Relaxed structures from a DFT study of gaseous NbOCl3; name: trichlorooxoniobium

They can include metastable forms and fragments. An ion may have rearranged or come apart. Learned potentials proposed many of the starting structures.

The neutral form of NbOCl3 (3 Cl, 1 Nb and 1 O atoms, singlet), relaxed in ωB97X-D3(BJ):
5
pbc="F F F"
Nb 0.062 -0.047 -0.035
O 1.277 -0.969 -0.713
Cl 0.82 2.086 0.139
Cl -0.411 -0.909 2.011
Cl -1.748 -0.16 -1.402

The cation of NbOCl3 (3 Cl, 1 Nb and 1 O atoms, charge +1, doublet), relaxed in ωB97X-D3(BJ):
5
pbc="F F F"
Nb 0.024 -0.004 -0.008
O 1.717 -0.252 -0.733
Cl -0.133 2.049 0.745
Cl -0.248 -1.408 1.654
Cl -1.361 -0.385 -1.657

The anion of NbOCl3 (3 Cl, 1 Nb and 1 O atoms, charge -1, doublet), relaxed in ωB97X-D3(BJ):
5
pbc="F F F"
Nb 0.141 -0.189 0.005
O 1.265 -1.15 -0.829
Cl 0.877 2.09 -0.026
Cl -0.483 -0.859 2.216
Cl -1.8 0.108 -1.365
